Relaxed point defects in Cu6TaVS8 (P-4m2)

Each is one defect in a periodic cell, named by the atoms that it adds and removes. Nearby atoms may have rearranged, and its site needn't be the most stable one. Unless it was free, the lattice is the bulk crystal's, which may come from another functional.

Ni in place of one Cu atom (Cu23NiS32Ta4V4, charge +1, atomic moments summing to 1.8 μB), loosely relaxed in r2SCAN:
64
Lattice="0 0 -10.8759 7.6855 7.6855 -5.438 7.6855 -7.6855 -5.438" pbc="T T T"
S 13.621 0.002 -20.342
V 15.368 0 -19.007
S 11.54 -1.941 -17.736
S 11.541 1.94 -17.736
Cu 11.554 -3.816 -16.315
S 9.651 -3.825 -14.935
S 5.888 0.002 -14.876
S 9.48 0 -14.879
S 13.57 0.003 -14.874
S 9.651 3.825 -14.936
Cu 5.809 -5.773 -13.628
Cu 9.565 -5.785 -13.622
Ta 11.525 -3.841 -13.597
Cu 5.8 -1.888 -13.595
Cu 9.574 -1.884 -13.596
Cu 13.464 -1.879 -13.571
V 7.684 0.001 -13.596
V 15.368 0 -13.625
Cu 5.804 1.893 -13.596
Cu 9.576 1.884 -13.596
Cu 13.47 1.888 -13.575
Ta 11.526 3.842 -13.597
Cu 5.806 5.779 -13.628
Cu 9.565 5.785 -13.624
S 7.684 -5.886 -12.322
S 3.86 -1.967 -12.257
S 11.507 -1.967 -12.26
S 7.685 -1.797 -12.315
S 7.687 1.799 -12.315
S 3.863 1.966 -12.258
S 11.51 1.968 -12.259
S 7.683 5.885 -12.323
Cu 3.869 -3.87 -10.878
Cu 11.496 -3.869 -10.877
Cu 7.679 0.001 -10.879
Ni 15.365 0.001 -10.882
Cu 11.495 3.869 -10.876
Cu 7.684 7.683 -10.88
S 5.744 -3.852 -9.463
S 9.623 -3.859 -9.457
S 1.746 0 -9.467
S 5.741 3.857 -9.461
S 9.623 3.857 -9.456
S 5.887 0.001 -9.436
S 9.476 -0.001 -9.443
Cu 5.796 -1.889 -8.15
Cu 9.576 -1.885 -8.158
V 7.683 0.001 -8.158
Cu 5.798 1.893 -8.152
Cu 9.577 1.884 -8.158
S 7.685 -5.929 -6.855
S 3.824 -1.942 -6.857
S 7.686 -1.797 -6.874
S 7.687 1.798 -6.875
S 3.825 1.944 -6.858
S 7.682 5.93 -6.854
Cu 7.684 0.001 -5.44
S 5.717 -3.822 -4.062
S 5.716 3.824 -4.063
S 1.797 -0.002 -3.998
Ta 3.841 -3.841 -2.721
Cu 1.906 -1.876 -2.685
Cu 1.908 1.872 -2.688
Ta 3.841 3.842 -2.721

Ni in place of one Cu atom (Cu23NiS32Ta4V4, charge +3, atomic moments summing to 3.4 μB), loosely relaxed in r2SCAN:
64
Lattice="0 0 -10.8759 7.6855 7.6855 -5.438 7.6855 -7.6855 -5.438" pbc="T T T"
S 13.621 0.002 -20.344
V 15.367 0 -19.006
S 11.553 -1.943 -17.736
S 11.551 1.945 -17.734
Cu 7.683 0.002 -16.31
S 9.656 -3.83 -14.937
S 5.893 -0.002 -14.874
S 9.479 0.003 -14.877
S 13.573 0.001 -14.88
S 9.653 3.829 -14.94
Cu 5.812 -5.771 -13.631
Cu 9.559 -5.781 -13.624
Ta 11.526 -3.842 -13.597
Cu 5.797 -1.895 -13.592
Cu 9.577 -1.887 -13.591
Cu 13.465 -1.877 -13.572
V 7.685 0.001 -13.603
V 15.366 0 -13.623
Cu 5.799 1.897 -13.592
Cu 9.579 1.888 -13.592
Cu 13.466 1.88 -13.574
Ta 11.526 3.843 -13.596
Cu 5.812 5.774 -13.632
Cu 9.56 5.78 -13.623
S 7.684 -5.89 -12.317
S 3.856 -1.967 -12.259
S 11.513 -1.971 -12.26
S 7.685 -1.785 -12.324
S 7.691 1.788 -12.325
S 3.855 1.967 -12.261
S 11.513 1.971 -12.259
S 7.683 5.89 -12.317
Cu 3.871 -3.869 -10.878
Cu 11.49 -3.868 -10.876
Cu 7.692 0.002 -10.872
Cu 3.872 3.87 -10.879
Cu 11.49 3.868 -10.876
S 5.74 -3.858 -9.463
S 9.622 -3.864 -9.455
S 1.747 -0.001 -9.466
S 5.739 3.861 -9.46
S 9.623 3.864 -9.456
S 5.895 -0.001 -9.442
S 9.483 0.002 -9.433
Cu 5.788 -1.889 -8.151
V 7.685 0 -8.167
Cu 5.79 1.891 -8.152
Cu 9.579 -1.89 -8.149
Cu 9.58 1.891 -8.15
S 3.816 -1.948 -6.856
S 7.679 -1.785 -6.888
S 7.685 1.787 -6.889
S 3.815 1.95 -6.859
S 7.677 -5.936 -6.849
S 7.678 5.937 -6.848
Cu 0.001 0 -5.439
S 5.715 -3.824 -4.067
S 5.716 3.827 -4.067
S 1.794 0 -3.995
Ta 3.841 -3.839 -2.723
Cu 1.903 -1.874 -2.683
Cu 1.903 1.874 -2.684
Ta 3.842 3.841 -2.724
Ni -0.001 0.001 0.001

Ni in place of one Cu atom (Cu23NiS32Ta4V4, atomic moments summing to 0.9 μB), loosely relaxed in r2SCAN:
64
Lattice="0 0 -10.8759 7.6855 7.6855 -5.438 7.6855 -7.6855 -5.438" pbc="T T T"
Ni 15.366 0.003 -21.733
S 13.587 -0.024 -20.357
S 11.535 -1.949 -17.718
S 11.541 1.943 -17.728
S 9.653 -3.835 -14.922
S 5.889 0.002 -14.871
S 9.481 0.002 -14.876
S 13.579 0.016 -14.873
S 9.657 3.834 -14.934
Cu 5.798 -5.793 -13.638
Ta 3.844 -3.844 -13.593
Ta 11.526 -3.841 -13.593
Cu 5.801 -1.892 -13.594
Cu 9.575 -1.885 -13.597
Cu 13.471 -1.873 -13.576
V 7.686 0.002 -13.594
Cu 5.805 1.897 -13.595
Cu 9.58 1.888 -13.597
Ta 3.845 3.844 -13.594
Cu 5.806 5.788 -13.606
S 7.676 -5.885 -12.334
S 3.857 -1.969 -12.255
S 11.514 -1.963 -12.266
S 7.686 -1.796 -12.315
S 7.69 1.801 -12.315
S 3.856 1.964 -12.263
S 11.517 1.971 -12.258
S 7.703 5.885 -12.336
Cu 3.871 -3.869 -10.874
Cu 11.511 -3.856 -10.875
Cu 7.683 0.002 -10.877
Cu 3.858 3.86 -10.874
Cu 11.5 3.868 -10.874
S 5.745 -3.854 -9.46
S 9.635 -3.855 -9.467
S 1.784 0.024 -9.485
S 5.731 3.858 -9.465
S 9.627 3.858 -9.455
S 5.89 0.002 -9.433
S 9.48 0 -9.439
Ta 3.844 -3.84 -8.155
Cu 1.902 -1.878 -8.198
Cu 5.802 -1.891 -8.152
Cu 9.579 -1.886 -8.157
V 0.001 0.001 -8.18
V 7.687 0.002 -8.156
Cu 1.89 1.888 -8.168
Cu 5.803 1.897 -8.153
Cu 9.58 1.885 -8.157
Cu 5.806 -5.79 -8.119
S 3.833 -1.945 -6.852
S 7.689 -1.796 -6.874
S 7.69 1.799 -6.875
S 7.713 -5.929 -6.838
S 3.838 1.957 -6.846
S 7.659 5.931 -6.834
Cu 0.004 -0.002 -5.452
Cu 7.684 0.002 -5.438
S 5.716 -3.831 -4.059
S 5.722 3.837 -4.053
S 1.796 -0.017 -3.994
Cu 1.892 -1.885 -2.667
V 0 0 -2.726
Cu 1.907 1.87 -2.701

Ni in place of one Cu atom (Cu47NiS64Ta8V8, charge -1), relaxed in r2SCAN:
128
Lattice="-15.371 0 0 0 -15.371 0 -7.6855 -7.6855 10.8759" pbc="T T T"
Cu -11.52 -11.521 -0.001
Cu -3.851 -3.851 -0.001
Cu -7.684 0.001 -0.001
S -13.597 -15.372 1.346
S -1.773 -15.37 1.347
S -9.48 -15.37 1.438
S -5.887 -15.372 1.436
S -13.409 -11.529 1.383
S -9.636 -11.527 1.396
S -5.733 -11.528 1.395
S -1.96 -11.528 1.381
S -13.572 -7.686 1.436
S -9.48 -7.686 1.446
S -5.889 -7.686 1.444
S -1.795 -7.685 1.437
S -13.409 -3.845 1.382
S -9.636 -3.844 1.395
S -5.734 -3.845 1.397
S -1.962 -3.844 1.382
Cu -9.574 -17.26 2.719
Cu -5.795 -17.259 2.72
Cu -13.466 -17.237 2.678
Cu -1.906 -17.237 2.677
V -15.372 -15.37 2.654
V -7.685 -15.37 2.717
Cu -13.464 -13.507 2.68
Cu -9.573 -13.481 2.72
Cu -5.794 -13.484 2.719
Cu -1.903 -13.502 2.677
Ta -11.529 -11.533 2.717
Ta -3.84 -11.532 2.716
Cu -17.26 -9.579 2.713
Cu -13.48 -9.579 2.714
Cu -9.572 -9.578 2.729
Cu -5.798 -9.577 2.727
V -15.37 -7.685 2.717
V -7.686 -7.685 2.731
Cu -17.259 -5.791 2.714
Cu -13.481 -5.793 2.713
Cu -9.571 -5.792 2.728
Cu -5.798 -5.795 2.729
Ta -11.53 -3.837 2.716
Ta -3.841 -3.838 2.717
S -11.531 -17.317 4.036
S -3.841 -17.317 4.037
S -15.372 -17.175 3.958
S -7.686 -17.165 3.999
S -15.371 -13.564 3.961
S -7.684 -13.574 4
S -11.53 -13.425 4.036
S -3.84 -13.423 4.035
S -11.531 -9.648 4.049
S -3.841 -9.647 4.048
S -15.372 -9.481 3.995
S -7.686 -9.475 4.014
S -15.371 -5.888 3.997
S -7.686 -5.895 4.017
S -11.53 -5.722 4.046
S -3.841 -5.723 4.047
Cu -11.516 -19.201 5.436
Cu -3.854 -19.202 5.437
Cu -15.371 -15.37 5.403
Cu -7.684 -15.37 5.437
Cu -11.516 -11.54 5.437
Cu -3.853 -11.539 5.436
Cu -15.37 -7.685 5.437
Cu -7.684 -7.686 5.47
S -17.333 -19.216 6.825
S -13.408 -19.217 6.826
S -9.63 -19.217 6.836
S -5.738 -19.217 6.839
S -17.332 -11.526 6.825
S -13.408 -11.527 6.827
S -9.631 -11.526 6.838
S -5.738 -11.527 6.837
S -17.161 -15.372 6.859
S -13.58 -15.372 6.857
S -9.48 -15.37 6.874
S -5.887 -15.372 6.873
S -17.166 -7.685 6.878
S -13.572 -7.687 6.877
S -9.49 -7.686 6.914
S -5.878 -7.686 6.912
Cu -17.263 -17.259 8.145
Cu -13.478 -17.258 8.145
V -15.371 -15.371 8.142
Cu -17.262 -13.483 8.145
Cu -13.479 -13.485 8.146
Cu -5.818 -21.153 8.197
Cu -9.548 -21.149 8.195
Ta -19.218 -19.216 8.156
Ta -11.522 -19.215 8.155
Cu -9.573 -17.261 8.153
Cu -5.796 -17.26 8.154
V -7.685 -15.37 8.156
Cu -9.572 -13.48 8.155
Cu -5.796 -13.482 8.154
Ta -19.218 -11.526 8.155
Ta -11.523 -11.526 8.157
Cu -17.264 -9.575 8.16
Cu -13.477 -9.575 8.161
Cu -9.552 -9.591 8.196
Cu -5.818 -9.59 8.195
V -15.37 -7.685 8.156
V -7.685 -7.685 8.219
Cu -17.262 -5.794 8.161
Cu -13.476 -5.797 8.16
S -15.37 -21.259 9.438
S -15.371 -17.165 9.427
S -7.686 -17.165 9.435
S -15.372 -13.575 9.429
S -7.685 -13.574 9.437
S -15.371 -9.48 9.436
S -7.685 -21.283 9.528
S -19.212 -21.095 9.491
S -11.529 -21.094 9.49
S -19.213 -17.323 9.479
S -11.53 -17.322 9.477
S -19.212 -13.418 9.476
S -11.53 -13.419 9.477
S -19.214 -9.647 9.491
S -11.53 -9.647 9.493
S -7.685 -9.458 9.526
Cu -11.535 -19.205 10.874
Cu -15.371 -15.371 10.875
Cu -7.684 -15.371 10.874
Cu -19.206 -11.536 10.874
Ni -7.686 -7.687 10.875
